Relaxed structures from a DFT study of these cases:
- bis(tert-butylimido)bis(dimethylamido)molybdenum adsorbed on β-Si3N4(0001) with 6.0 OH and 6.0 NH per nm²
- the reaction O-H* + Mo(NtBu)2(NMe2)2 → O-Mo(NtBu)2(NMe2)* + HNMe2 (Mo(NtBu)2(NMe2)2 = bis(tert-butylimido)bis(dimethylamido)molybdenum) on β-Si3N4(0001) with 6.0 OH and 6.0 NH per nm²
- the reaction O-H* + Mo(NtBu)2(NMe2)2 → O-Mo(NtBu)(NHtBu)(NMe2)2* (Mo(NtBu)2(NMe2)2 = bis(tert-butylimido)bis(dimethylamido)molybdenum) on β-Si3N4(0001) with 6.0 OH and 6.0 NH per nm²

They can include metastable forms and reference structures, such as a clean host or a free molecule. Learned potentials proposed many of the starting structures, and made any amorphous part.

A slab (C12H66MoN64O9Si45), relaxed in r2SCAN+rVV10 with the first 60 atoms held:
197
Lattice="13.1581 0 0 -6.5791 11.3953 0 0 0 30" pbc="T T F"
H 10.907 0.976 6
H 6.859 1.361 6
H 1.971 1.461 6
H 4.328 4.775 6
H 0.28 5.159 6
H 8.55 5.26 6
H -2.251 8.573 6
H 6.859 8.958 6
H 1.971 9.058 6
H 4.546 1.866 6.36
H -0.657 2.727 6.36
H 9.268 3.005 6.359
H -2.033 5.664 6.36
H 5.922 6.525 6.36
H 2.69 6.803 6.359
H 4.546 9.463 6.36
H -0.657 10.323 6.36
H -3.89 10.602 6.359
N 8.772 0 7.197
Si 10.487 0.212 7.197
Si 7.731 1.378 7.197
Si 1.52 2.207 7.197
N -0.203 2.392 7.197
N 4.609 2.426 7.197
N 8.752 2.779 7.197
N 2.193 3.798 7.197
Si 3.908 4.011 7.197
Si 1.152 5.177 7.197
Si 8.099 6.006 7.197
N -1.97 6.225 7.197
N 6.376 6.19 7.197
N 2.173 6.577 7.197
N -4.386 7.597 7.197
Si -2.672 7.809 7.197
Si 7.731 8.975 7.197
Si 1.52 9.804 7.197
N -0.203 9.989 7.197
N 4.609 10.023 7.197
N -4.406 10.375 7.197
N 4.386 0 8.649
N 10.985 1.02 8.649
N 1.97 1.372 8.649
N 6.782 1.406 8.649
Si 5.059 1.591 8.649
Si -1.152 2.42 8.649
Si 9.251 3.586 8.649
N -2.193 3.798 8.649
N 4.406 4.818 8.649
N 0.203 5.205 8.649
N 8.549 5.171 8.649
Si -1.52 5.39 8.649
Si 5.427 6.218 8.649
Si 2.672 7.384 8.649
N 4.386 7.597 8.649
N -2.173 8.617 8.649
N 1.97 8.969 8.649
N 6.782 9.003 8.649
Si 5.059 9.188 8.649
Si -1.152 10.017 8.649
Si -3.908 11.183 8.649
Si 10.494 0.198 10.096
Si 7.739 1.384 10.103
Si 1.505 2.208 10.101
N -0.221 2.399 10.098
N 4.612 2.414 10.099
N 8.764 2.789 10.101
N 2.188 3.798 10.12
Si 3.908 4.001 10.096
Si 1.159 5.19 10.099
Si 8.083 6.007 10.098
N -1.969 6.206 10.1
N 6.358 6.196 10.1
N 2.181 6.593 10.1
N -4.386 7.597 10.126
Si -2.665 7.796 10.099
Si 7.742 8.99 10.099
Si 1.506 9.805 10.097
N -0.218 9.988 10.097
N 4.618 10.006 10.101
N -4.391 10.389 10.101
N 2.197 11.392 10.118
N 11 0.996 11.546
N 4.373 4.827 11.537
N 8.521 5.172 11.549
N 4.394 0.001 11.647
N 1.944 1.375 11.553
N 6.805 1.404 11.551
Si 5.085 1.597 11.567
Si -1.162 2.409 11.56
Si 9.237 3.596 11.568
N 0.216 5.232 11.551
Si -1.506 5.383 11.562
Si 5.406 6.205 11.558
Si 2.666 7.403 11.562
N -2.157 8.589 11.553
N 1.944 8.973 11.551
N 6.804 9.028 11.554
Si 5.083 9.186 11.563
Si -1.161 10.006 11.559
Si -3.901 11.207 11.563
N 10.959 3.796 11.665
N 4.386 7.603 11.664
N 4.584 2.488 12.922
Si 10.474 0.222 13.008
Si 7.699 1.358 13.042
Si 1.551 2.214 13.026
N -0.161 2.433 12.96
N 8.751 2.73 12.985
Si 3.89 4.022 13.007
Si 1.148 5.162 13.018
Si 8.112 6.016 13.011
N -2.018 6.236 12.972
N 6.411 6.22 12.96
N 2.175 6.54 12.975
Si -2.684 7.819 13.02
Si 7.738 8.96 13.019
Si 1.538 9.821 13.012
N -0.169 10.021 12.974
N 4.574 10.04 12.973
N -4.385 10.329 12.969
N 8.782 0.003 13.151
N 2.188 3.806 13.158
N -4.383 7.595 13.163
H 9.544 2.613 13.617
H -0.463 3.155 13.614
H -2.496 5.613 13.623
H 2.957 6.429 13.621
H 6.091 6.917 13.632
H 4.093 9.417 13.621
H -3.611 10.241 13.627
H -0.452 10.783 13.596
H 4.875 2.051 13.793
H 1.84 0.402 14.194
H 11.873 1.422 14.178
H 8.451 4.206 14.168
H -0.574 5.764 14.218
H 1.879 8.027 14.211
H -1.303 9.041 14.178
H 6.014 9.566 14.21
O 10.964 1.091 14.305
O 6.655 1.298 14.261
O 1.974 1.354 14.343
O 4.344 4.892 14.316
O 0.163 5.138 14.323
H 5.277 5.153 14.278
O 8.627 5.157 14.306
O -2.201 8.687 14.317
O 6.754 8.943 14.323
O 2.052 8.98 14.32
H 6.911 1.343 15.341
H 6.833 6.11 15.82
H 9.232 1.003 16.067
H 2.518 2.766 16.147
H 1.034 10.631 16.223
H 8.778 2.67 16.488
H 3.706 4.031 16.499
H 5.26 6.348 16.62
N 7.233 1.257 16.696
C 8.653 1.621 16.762
C 6.343 6.391 16.752
C 3.167 3.188 16.919
H -0.579 10.951 16.877
H 8.778 5.208 17.041
H 6.63 7.419 16.985
C 0.477 11.22 16.962
H 2.806 0.543 17.112
N 4.098 2.169 17.388
N 6.373 4.105 17.514
H 2.532 3.532 17.747
H 9.061 1.478 17.77
Mo 5.973 2.433 17.833
C 3.399 1.006 17.91
C 6.791 5.442 17.869
C 8.317 5.469 17.995
H 0.83 10.947 17.962
H 4.101 0.264 18.293
H 8.654 6.47 18.274
H 2.716 1.289 18.722
H 8.647 4.761 18.758
H 5.046 5.787 19.107
C 6.133 5.839 19.193
N 6.265 1.949 19.491
H 6.415 6.858 19.466
H 6.449 5.163 19.989
H 8.665 2.083 20.676
H 0.842 11.27 20.714
C 6.523 1.841 20.901
H 7.798 3.594 20.982
H -0.904 11.243 21.006
C 7.846 2.535 21.239
C 6.607 0.353 21.262
H 4.425 2.008 21.414
H 5.286 3.553 21.392
C 5.367 2.499 21.662
H 6.789 0.229 22.332
H 8.066 2.445 22.305
H 5.529 2.423 22.739

A slab (C12H66MoN64O9Si45), relaxed in r2SCAN+rVV10 with the first 60 atoms held:
197
Lattice="13.1581 0 0 -6.5791 11.3953 0 0 0 30" pbc="T T F"
H 10.907 0.976 6
H 6.859 1.361 6
H 1.971 1.461 6
H 4.328 4.775 6
H 0.28 5.159 6
H 8.55 5.26 6
H -2.251 8.573 6
H 6.859 8.958 6
H 1.971 9.058 6
H 4.546 1.866 6.36
H -0.657 2.727 6.36
H 9.268 3.005 6.359
H -2.033 5.664 6.36
H 5.922 6.525 6.36
H 2.69 6.803 6.359
H 4.546 9.463 6.36
H -0.657 10.323 6.36
H -3.89 10.602 6.359
N 8.772 0 7.197
Si 10.487 0.212 7.197
Si 7.731 1.378 7.197
Si 1.52 2.207 7.197
N -0.203 2.392 7.197
N 4.609 2.426 7.197
N 8.752 2.779 7.197
N 2.193 3.798 7.197
Si 3.908 4.011 7.197
Si 1.152 5.177 7.197
Si 8.099 6.006 7.197
N -1.97 6.225 7.197
N 6.376 6.19 7.197
N 2.173 6.577 7.197
N -4.386 7.597 7.197
Si -2.672 7.809 7.197
Si 7.731 8.975 7.197
Si 1.52 9.804 7.197
N -0.203 9.989 7.197
N 4.609 10.023 7.197
N -4.406 10.375 7.197
N 4.386 0 8.649
N 10.985 1.02 8.649
N 1.97 1.372 8.649
N 6.782 1.406 8.649
Si 5.059 1.591 8.649
Si -1.152 2.42 8.649
Si 9.251 3.586 8.649
N -2.193 3.798 8.649
N 4.406 4.818 8.649
N 0.203 5.205 8.649
N 8.549 5.171 8.649
Si -1.52 5.39 8.649
Si 5.427 6.218 8.649
Si 2.672 7.384 8.649
N 4.386 7.597 8.649
N -2.173 8.617 8.649
N 1.97 8.969 8.649
N 6.782 9.003 8.649
Si 5.059 9.188 8.649
Si -1.152 10.017 8.649
Si -3.908 11.183 8.649
N 8.771 -0.001 10.129
Si 10.493 0.195 10.099
Si 7.738 1.392 10.1
Si 1.504 2.208 10.096
N -0.222 2.39 10.101
N 4.611 2.411 10.099
N 8.768 2.79 10.099
N 2.186 3.796 10.116
Si 3.907 4.002 10.103
Si 1.159 5.189 10.097
Si 8.089 6.01 10.096
N -1.961 6.21 10.099
N 6.365 6.199 10.098
N 2.178 6.591 10.096
N -4.383 7.601 10.123
Si -2.664 7.797 10.099
Si 7.738 8.987 10.103
Si 1.503 9.804 10.099
N -0.223 9.998 10.101
N 4.616 10.005 10.101
N -4.393 10.387 10.099
N 1.939 1.371 11.549
N 4.391 4.803 11.543
N 8.571 5.192 11.537
N 10.994 0.987 11.557
N 6.799 1.436 11.554
Si 5.073 1.604 11.568
Si -1.163 2.398 11.563
Si 9.254 3.611 11.554
N 0.22 5.231 11.552
Si -1.5 5.384 11.56
Si 5.417 6.192 11.565
Si 2.669 7.398 11.558
N 4.382 7.592 11.637
N -2.159 8.592 11.554
N 1.932 8.968 11.553
N 6.799 9.022 11.559
Si 5.078 9.169 11.561
Si -1.17 10.011 11.561
Si -3.913 11.198 11.561
N 4.385 0.011 11.664
N -2.184 3.793 11.662
N 6.424 6.172 12.932
Si 10.467 0.208 13.02
Si 7.733 1.367 13.018
Si 1.539 2.224 13.006
N -0.171 2.414 12.977
N 4.569 2.461 12.983
N 8.774 2.733 12.964
Si 1.162 5.16 13.013
Si 8.098 6.009 13.008
N -2.013 6.235 12.974
N 2.196 6.535 12.979
Si -2.692 7.815 13.017
Si 7.719 8.946 13.035
Si 1.526 9.811 13.016
N -0.176 10.036 12.972
N 4.554 10.024 12.968
N -4.388 10.316 12.961
N 2.191 3.796 13.143
Si 3.916 4.074 13.059
N 8.771 7.589 13.168
N 2.187 11.394 13.172
H 4.059 1.832 13.603
H 9.557 2.628 13.609
H -0.467 3.152 13.616
H -2.506 5.61 13.611
H 3.013 6.359 13.579
H 4.094 9.39 13.619
H -3.611 10.219 13.615
H -0.475 10.765 13.618
H 5.867 5.972 13.769
H 5.979 1.979 14.13
H 1.92 7.976 14.11
H 1.885 0.422 14.197
H 11.857 1.407 14.196
H 8.443 4.196 14.157
H -0.578 5.758 14.187
H -1.303 9.012 14.201
H 6.012 9.61 14.213
O 10.95 1.073 14.323
O 2.054 1.376 14.314
O 6.733 1.379 14.312
O 4.357 4.994 14.276
O 0.168 5.144 14.316
O 8.616 5.145 14.304
O -2.21 8.678 14.321
O 2.019 8.934 14.303
O 6.775 9.026 14.36
H 4.071 4.676 15.613
H 3.942 9.174 15.898
H 3.884 2.334 16.053
H 1.942 3.689 16.121
H 8.154 6.614 16.079
H 6.691 7.576 16.311
H 5.468 2.986 16.528
N 3.867 4.352 16.67
H 2.023 5.37 16.676
C 4.403 2.981 16.768
C 2.402 4.364 16.847
C 7.424 6.956 16.817
H 1.852 8.113 16.796
C 4.191 9.534 16.895
H 5.275 9.617 16.986
H 3.748 10.525 17.016
H 8.399 4.492 17.179
N 6.792 5.802 17.448
H 7.952 7.557 17.569
N 4.227 7.272 17.713
H 4.259 2.583 17.774
C 2.113 8.44 17.802
H 2.138 4.044 17.858
Mo 4.92 5.69 17.922
C 3.632 8.567 17.946
C 7.774 4.877 17.993
H 1.641 9.41 17.972
H 7.287 4.038 18.488
H 1.72 7.725 18.528
H 8.428 5.383 18.714
C 4 9.042 19.354
N 4.747 5.026 19.537
H 5.085 9.085 19.469
H 3.591 10.039 19.53
H 3.596 8.362 20.105
H 2.288 4.621 20.553
H 4.021 2.791 20.793
H 2.747 6.313 20.786
C 4.402 4.922 20.931
C 2.929 5.293 21.127
H 5.688 3.2 21.225
C 4.642 3.474 21.374
H 5.141 6.902 21.407
H 6.351 5.621 21.568
C 5.302 5.872 21.728
H 2.651 5.22 22.181
H 4.396 3.353 22.431
H 5.082 5.797 22.795

A slab (C12H66MoN64O9Si45), relaxed in r2SCAN+rVV10 with the first 60 atoms held:
197
Lattice="13.1581 0 0 -6.5791 11.3953 0 0 0 30" pbc="T T F"
H 10.907 0.976 6
H 6.859 1.361 6
H 1.971 1.461 6
H 4.328 4.775 6
H 0.28 5.159 6
H 8.55 5.26 6
H -2.251 8.573 6
H 6.859 8.958 6
H 1.971 9.058 6
H 4.546 1.866 6.36
H -0.657 2.727 6.36
H 9.268 3.005 6.359
H -2.033 5.664 6.36
H 5.922 6.525 6.36
H 2.69 6.803 6.359
H 4.546 9.463 6.36
H -0.657 10.323 6.36
H -3.89 10.602 6.359
N 8.772 0 7.197
Si 10.487 0.212 7.197
Si 7.731 1.378 7.197
Si 1.52 2.207 7.197
N -0.203 2.392 7.197
N 4.609 2.426 7.197
N 8.752 2.779 7.197
N 2.193 3.798 7.197
Si 3.908 4.011 7.197
Si 1.152 5.177 7.197
Si 8.099 6.006 7.197
N -1.97 6.225 7.197
N 6.376 6.19 7.197
N 2.173 6.577 7.197
N -4.386 7.597 7.197
Si -2.672 7.809 7.197
Si 7.731 8.975 7.197
Si 1.52 9.804 7.197
N -0.203 9.989 7.197
N 4.609 10.023 7.197
N -4.406 10.375 7.197
N 4.386 0 8.649
N 10.985 1.02 8.649
N 1.97 1.372 8.649
N 6.782 1.406 8.649
Si 5.059 1.591 8.649
Si -1.152 2.42 8.649
Si 9.251 3.586 8.649
N -2.193 3.798 8.649
N 4.406 4.818 8.649
N 0.203 5.205 8.649
N 8.549 5.171 8.649
Si -1.52 5.39 8.649
Si 5.427 6.218 8.649
Si 2.672 7.384 8.649
N 4.386 7.597 8.649
N -2.173 8.617 8.649
N 1.97 8.969 8.649
N 6.782 9.003 8.649
Si 5.059 9.188 8.649
Si -1.152 10.017 8.649
Si -3.908 11.183 8.649
N 8.773 0.001 10.126
Si 10.494 0.199 10.1
Si 7.739 1.391 10.099
Si 1.51 2.212 10.103
N -0.218 2.397 10.103
N 4.617 2.412 10.097
N 8.77 2.788 10.1
N 2.194 3.804 10.117
Si 3.914 3.997 10.097
Si 1.16 5.191 10.095
Si 8.085 6.006 10.099
N -1.968 6.206 10.098
N 6.359 6.19 10.098
N 2.183 6.592 10.099
N -4.384 7.593 10.119
Si -2.665 7.797 10.102
Si 7.739 8.982 10.096
Si 1.5 9.807 10.099
N -0.224 9.995 10.103
N 4.612 10.005 10.099
N -4.399 10.387 10.099
N 4.417 4.793 11.548
N 0.217 5.233 11.545
N 6.789 8.974 11.535
N 11.003 0.991 11.555
N 1.962 1.397 11.554
N 6.8 1.432 11.553
Si 5.075 1.585 11.56
Si -1.152 2.402 11.573
Si 9.251 3.6 11.563
N 8.519 5.166 11.55
Si -1.506 5.388 11.562
Si 5.412 6.204 11.557
Si 2.66 7.407 11.56
N -2.166 8.592 11.556
N 1.938 8.976 11.552
Si 5.079 9.174 11.554
Si -1.176 10.007 11.566
Si -3.927 11.204 11.566
N 4.38 0.005 11.651
N -2.186 3.795 11.668
N 4.379 7.592 11.658
N -4.454 10.322 12.918
Si 10.475 0.21 13.015
Si 7.732 1.359 13.019
Si 1.556 2.205 13.041
N -0.158 2.416 12.993
N 4.566 2.439 12.971
N 8.77 2.728 12.972
Si 3.89 4.017 13.013
Si 1.151 5.165 13.007
Si 8.109 6.009 13.015
N -2.028 6.244 12.964
N 6.403 6.215 12.971
N 2.179 6.541 12.972
Si -2.7 7.835 13.032
Si 7.726 8.95 13.006
Si 1.528 9.815 13.02
N -0.173 10.023 12.971
N 4.567 10.027 12.964
N 2.191 3.814 13.147
N 8.762 7.587 13.152
N 2.196 11.394 13.16
H 4.06 1.817 13.605
H 9.547 2.631 13.627
H -0.456 3.154 13.634
H -2.507 5.621 13.614
H 2.964 6.431 13.614
H 6.114 6.953 13.614
H 4.093 9.403 13.617
H -0.489 10.727 13.638
H -4.156 10.747 13.789
H -0.604 5.773 14.141
H 11.869 1.416 14.172
H 5.991 1.952 14.185
H 8.453 4.212 14.21
H 5.296 5.22 14.159
H 1.872 8.02 14.208
H 6.013 9.558 14.207
O 10.968 1.066 14.316
O 2.155 1.34 14.259
O 6.742 1.345 14.318
O 4.392 4.881 14.308
O 0.141 5.158 14.291
O 8.613 5.165 14.319
O 6.741 8.921 14.313
H -1.299 8.973 14.257
O 2.044 8.971 14.321
O -2.204 8.639 14.358
H 1.882 1.401 15.285
H -1.933 4.453 15.732
H -5.803 10.732 16.035
H 10.681 2.794 16.057
H 3.048 5.838 16.078
H -3.441 11.077 16.329
H 12.784 0.645 16.398
H 1.321 5.538 16.362
C 10.745 3.804 16.467
H 9.736 4.178 16.649
C 0.545 0.159 16.724
N 1.65 1.124 16.736
C 2.302 5.553 16.828
C 2.908 0.454 17.074
H 3.733 1.171 17.071
H 4.706 4.391 17.127
N 2.63 4.24 17.361
N -0.251 3.401 17.457
H -1.108 5.912 17.637
H 2.319 6.309 17.626
H -6.204 11.121 17.718
Mo 1.36 2.835 17.825
C -1.602 3.805 17.767
C 3.971 4.207 17.92
H -3.717 11.372 18.061
H 10.935 1.816 18.36
H 4.185 3.236 18.368
C -1.554 5.22 18.354
H -2.563 5.568 18.587
H 4.097 4.978 18.692
C 10.94 2.827 18.77
H 9.911 3.115 18.997
H -0.955 5.231 19.266
N 1.58 2.38 19.502
H 11.516 2.823 19.696
H 1.084 0.037 20.687
H -0.353 1.062 20.805
H 3.394 1.054 20.927
C 1.521 2.147 20.919
C 0.657 0.909 21.186
H 3.568 2.788 21.237
H -0.1 3.55 21.25
C 2.947 1.912 21.432
H 1.514 4.262 21.388
C 0.916 3.375 21.606
H 0.602 0.705 22.257
H 2.942 1.719 22.507
H 0.886 3.23 22.689

A slab (C12H66MoN64O9Si45), relaxed in r2SCAN+rVV10 with the first 60 atoms held:
197
Lattice="13.1581 0 0 -6.5791 11.3953 0 0 0 30" pbc="T T F"
H 10.907 0.976 6
H 6.859 1.361 6
H 1.971 1.461 6
H 4.328 4.775 6
H 0.28 5.159 6
H 8.55 5.26 6
H -2.251 8.573 6
H 6.859 8.958 6
H 1.971 9.058 6
H 4.546 1.866 6.36
H -0.657 2.727 6.36
H 9.268 3.005 6.359
H -2.033 5.664 6.36
H 5.922 6.525 6.36
H 2.69 6.803 6.359
H 4.546 9.463 6.36
H -0.657 10.323 6.36
H -3.89 10.602 6.359
N 8.772 0 7.197
Si 10.487 0.212 7.197
Si 7.731 1.378 7.197
Si 1.52 2.207 7.197
N -0.203 2.392 7.197
N 4.609 2.426 7.197
N 8.752 2.779 7.197
N 2.193 3.798 7.197
Si 3.908 4.011 7.197
Si 1.152 5.177 7.197
Si 8.099 6.006 7.197
N -1.97 6.225 7.197
N 6.376 6.19 7.197
N 2.173 6.577 7.197
N -4.386 7.597 7.197
Si -2.672 7.809 7.197
Si 7.731 8.975 7.197
Si 1.52 9.804 7.197
N -0.203 9.989 7.197
N 4.609 10.023 7.197
N -4.406 10.375 7.197
N 4.386 0 8.649
N 10.985 1.02 8.649
N 1.97 1.372 8.649
N 6.782 1.406 8.649
Si 5.059 1.591 8.649
Si -1.152 2.42 8.649
Si 9.251 3.586 8.649
N -2.193 3.798 8.649
N 4.406 4.818 8.649
N 0.203 5.205 8.649
N 8.549 5.171 8.649
Si -1.52 5.39 8.649
Si 5.427 6.218 8.649
Si 2.672 7.384 8.649
N 4.386 7.597 8.649
N -2.173 8.617 8.649
N 1.97 8.969 8.649
N 6.782 9.003 8.649
Si 5.059 9.188 8.649
Si -1.152 10.017 8.649
Si -3.908 11.183 8.649
N 8.771 -0.001 10.118
Si 10.492 0.198 10.098
Si 7.739 1.389 10.097
Si 1.505 2.209 10.1
N -0.221 2.396 10.101
N 4.613 2.408 10.1
N 8.765 2.79 10.099
N 2.193 3.798 10.119
Si 3.913 3.997 10.098
Si 1.162 5.19 10.097
Si 8.084 6.008 10.097
N -1.968 6.207 10.099
N 6.358 6.196 10.1
N 2.188 6.59 10.1
N -4.386 7.597 10.119
Si -2.666 7.796 10.098
Si 7.741 8.988 10.096
Si 1.503 9.806 10.098
N -0.222 9.995 10.102
N 4.614 10.006 10.101
N -4.394 10.39 10.103
N 10.993 0.995 11.548
N 6.797 1.425 11.548
N 4.414 4.796 11.547
N 0.219 5.229 11.544
N 8.523 5.172 11.547
N 1.942 8.972 11.55
N 6.8 9.02 11.545
N 1.944 1.38 11.555
Si 5.076 1.588 11.566
Si -1.164 2.402 11.565
Si 9.244 3.602 11.561
Si -1.502 5.382 11.559
Si 5.415 6.204 11.563
Si 2.666 7.404 11.564
N -2.162 8.591 11.55
Si 5.081 9.187 11.566
Si -1.166 10.003 11.567
Si -3.919 11.202 11.572
N 4.382 0 11.67
N 10.965 3.796 11.661
N 4.387 7.599 11.666
Si 10.468 0.224 13.015
Si 7.731 1.357 13.012
Si 1.535 2.223 13.02
N -0.167 2.415 12.971
N 4.568 2.451 12.966
N 8.754 2.734 12.968
Si 3.889 4.024 13.014
Si 1.148 5.163 13.012
Si 8.116 6.011 13.014
N -2.014 6.237 12.966
N 6.413 6.211 12.968
N 2.176 6.536 12.97
Si -2.687 7.815 13.015
Si 7.731 8.947 13.009
Si 1.536 9.814 13.017
N -0.169 10.013 12.974
N 4.576 10.049 12.972
N -4.417 10.332 12.976
N 2.191 3.807 13.142
N -4.383 7.591 13.136
N 2.193 11.394 13.134
H 4.13 1.832 13.647
H 9.524 2.64 13.631
H -0.484 3.111 13.645
H -2.488 5.616 13.623
H 2.945 6.439 13.634
H 6.112 6.927 13.63
H 4.122 9.428 13.642
H -0.478 10.719 13.643
H -3.664 10.27 13.661
H 8.452 4.235 14.249
H 5.266 5.198 14.244
H -0.584 5.763 14.196
O 10.893 1.104 14.323
O 6.772 1.301 14.329
O 2.066 1.438 14.347
H 11.824 1.369 14.319
H 6.052 1.948 14.318
O 4.347 4.895 14.318
O 0.152 5.136 14.303
O 8.642 5.184 14.319
H 1.873 8.039 14.253
O -2.23 8.667 14.327
O 6.746 8.86 14.306
H -1.317 8.989 14.259
O 2.062 8.989 14.324
H 6.047 9.53 14.299
H 1.85 0.496 14.371
H 4.186 0.108 15.221
H 6.704 11.003 15.814
H 4.666 2.481 15.967
H 2.276 4.172 16.119
H 0.133 2.827 16.283
C -2.29 11.174 16.273
H -2.985 10.354 16.444
H 5.14 10.424 16.44
H -1.264 10.789 16.381
H 1.464 5.619 16.74
C 6.036 11.004 16.68
H 7.762 8.837 16.788
H 12.314 0.637 16.877
H 5.954 1.709 16.93
C 4.897 2.007 16.937
H -0.718 4.275 16.856
C 2 4.711 17.026
N 4.037 0.868 17.182
C -0.143 3.402 17.17
H 6.204 8.363 17.472
H 2.913 4.986 17.554
H 4.76 2.77 17.703
C 7.11 8.943 17.655
H -0.766 2.776 17.812
C 1.122 3.826 17.92
C 6.764 10.417 17.893
N -5.168 11.133 18.118
N 1.889 2.667 18.279
Mo 2.534 1.047 18.45
H 7.619 8.534 18.529
H 0.165 5.471 18.962
H 4.942 10.01 19.004
C 5.879 10.555 19.138
C 0.746 4.577 19.202
H 12.232 0.211 19.322
H 1.644 4.882 19.741
H 0.151 3.937 19.855
H 6.396 10.156 20.012
H -3.478 10.18 20.244
N 3.128 0.881 20.318
H 3.178 2.928 20.749
C -3.258 10.985 20.944
C 3.375 1.974 21.234
H -2.222 10.864 21.291
H 4.417 1.97 21.583
H -3.914 10.87 21.82
H 2.732 1.894 22.123

A slab (C12H66MoN64O9Si45), relaxed in r2SCAN+rVV10 with the first 60 atoms held:
197
Lattice="13.1581 0 0 -6.5791 11.3953 0 0 0 30" pbc="T T F"
H 10.907 0.976 6
H 6.859 1.361 6
H 1.971 1.461 6
H 4.328 4.775 6
H 0.28 5.159 6
H 8.55 5.26 6
H -2.251 8.573 6
H 6.859 8.958 6
H 1.971 9.058 6
H 4.546 1.866 6.36
H -0.657 2.727 6.36
H 9.268 3.005 6.359
H -2.033 5.664 6.36
H 5.922 6.525 6.36
H 2.69 6.803 6.359
H 4.546 9.463 6.36
H -0.657 10.323 6.36
H -3.89 10.602 6.359
N 8.772 0 7.197
Si 10.487 0.212 7.197
Si 7.731 1.378 7.197
Si 1.52 2.207 7.197
N -0.203 2.392 7.197
N 4.609 2.426 7.197
N 8.752 2.779 7.197
N 2.193 3.798 7.197
Si 3.908 4.011 7.197
Si 1.152 5.177 7.197
Si 8.099 6.006 7.197
N -1.97 6.225 7.197
N 6.376 6.19 7.197
N 2.173 6.577 7.197
N -4.386 7.597 7.197
Si -2.672 7.809 7.197
Si 7.731 8.975 7.197
Si 1.52 9.804 7.197
N -0.203 9.989 7.197
N 4.609 10.023 7.197
N -4.406 10.375 7.197
N 4.386 0 8.649
N 10.985 1.02 8.649
N 1.97 1.372 8.649
N 6.782 1.406 8.649
Si 5.059 1.591 8.649
Si -1.152 2.42 8.649
Si 9.251 3.586 8.649
N -2.193 3.798 8.649
N 4.406 4.818 8.649
N 0.203 5.205 8.649
N 8.549 5.171 8.649
Si -1.52 5.39 8.649
Si 5.427 6.218 8.649
Si 2.672 7.384 8.649
N 4.386 7.597 8.649
N -2.173 8.617 8.649
N 1.97 8.969 8.649
N 6.782 9.003 8.649
Si 5.059 9.188 8.649
Si -1.152 10.017 8.649
Si -3.908 11.183 8.649
Si 10.494 0.198 10.096
Si 7.74 1.385 10.102
Si 1.505 2.208 10.102
N -0.221 2.399 10.098
N 4.613 2.414 10.099
N 8.764 2.789 10.102
N 2.188 3.798 10.119
Si 3.908 4.001 10.097
Si 1.159 5.19 10.099
Si 8.083 6.007 10.099
N -1.97 6.205 10.1
N 6.358 6.196 10.1
N 2.181 6.593 10.1
N -4.386 7.597 10.124
Si -2.666 7.796 10.098
Si 7.742 8.991 10.099
Si 1.506 9.805 10.098
N -0.218 9.988 10.097
N 4.618 10.007 10.099
N -4.392 10.39 10.102
N 2.197 11.392 10.118
N 11 0.995 11.545
N 4.375 4.827 11.538
N 4.393 0 11.648
N 1.944 1.378 11.556
N 6.806 1.404 11.551
Si 5.084 1.596 11.564
Si -1.161 2.408 11.561
Si 9.237 3.597 11.57
N 0.215 5.234 11.551
N 8.517 5.171 11.553
Si -1.506 5.383 11.562
Si 5.404 6.206 11.556
Si 2.666 7.403 11.562
N -2.159 8.588 11.552
N 1.942 8.973 11.552
N 6.804 9.026 11.553
Si 5.083 9.186 11.56
Si -1.163 10.004 11.558
Si -3.904 11.208 11.566
N 10.96 3.796 11.667
N 4.385 7.604 11.661
N 4.579 2.488 12.916
Si 10.474 0.22 13.007
Si 7.711 1.355 13.034
Si 1.556 2.218 13.033
N -0.159 2.432 12.963
N 8.752 2.73 12.986
Si 3.889 4.024 13.009
Si 1.147 5.164 13.019
Si 8.105 6.017 13.014
N -2.022 6.236 12.97
N 6.403 6.223 12.963
N 2.176 6.542 12.977
Si -2.689 7.819 13.017
Si 7.736 8.961 13.019
Si 1.536 9.818 13.015
N -0.17 10.017 12.971
N 4.573 10.039 12.967
N -4.392 10.331 12.97
N 2.188 3.811 13.154
N 8.771 7.595 13.158
N 2.203 11.394 13.152
H 9.537 2.621 13.628
H -0.459 3.158 13.614
H -2.5 5.612 13.62
H 2.958 6.428 13.623
H 6.094 6.936 13.623
H 4.101 9.413 13.618
H -3.626 10.254 13.638
H -0.46 10.774 13.594
H 4.85 2.044 13.787
H 11.877 1.439 14.133
O 6.65 1.302 14.244
H 8.432 4.215 14.204
H 5.279 5.18 14.226
H -0.58 5.768 14.211
H 1.876 8.018 14.201
H -1.303 9.029 14.182
H 6.024 9.562 14.246
H 1.835 0.433 14.253
O 10.974 1.1 14.288
O 4.36 4.879 14.322
O 0.157 5.141 14.32
O 8.606 5.168 14.319
O -2.205 8.683 14.317
O 6.756 8.927 14.326
O 2.04 8.971 14.324
O 1.997 1.383 14.359
H 6.841 1.183 15.278
H 10.441 4.059 15.803
H 4.024 9.834 15.858
H -1.218 10.832 16.114
H 4.751 1.728 16.292
H 10.857 2.39 16.259
H 0.458 10.315 16.426
H 5.271 10.952 16.438
C 10.468 3.335 16.629
C 4.649 10.099 16.712
N 6.665 0.962 16.751
C -0.349 10.96 16.775
H 8.496 5.127 16.864
C 5.544 1.861 17.038
H 5.869 2.903 16.986
H 5.295 9.252 16.956
N 9.132 3.15 17.172
H -2.01 3.739 17.391
H 2.269 8.958 17.361
N 9.492 0.165 17.527
C 8.585 4.402 17.679
Mo 8.355 1.462 17.79
H -0.649 10.638 17.78
C 3.749 10.443 17.903
H 5.118 1.676 18.031
H 7.596 4.247 18.113
C 2.855 9.245 18.236
H 9.237 4.829 18.454
H 3.466 8.391 18.536
H 11.791 0.312 18.88
H 2.172 9.493 19.051
C 4.597 10.837 19.115
H 5.252 10.013 19.403
N 7.865 1.624 19.464
H 3.953 11.087 19.96
H 5.553 1.884 20.778
H 0.132 11.017 20.815
C 7.694 1.551 20.889
H 6.507 3.366 20.936
H 1.881 10.927 21.07
H 9.017 3.231 21.242
C 7.557 0.089 21.322
H 9.823 1.656 21.284
C 6.425 2.328 21.261
C 8.914 2.192 21.56
H 6.27 2.311 22.342
H 7.397 0.021 22.401
H 8.808 2.167 22.647
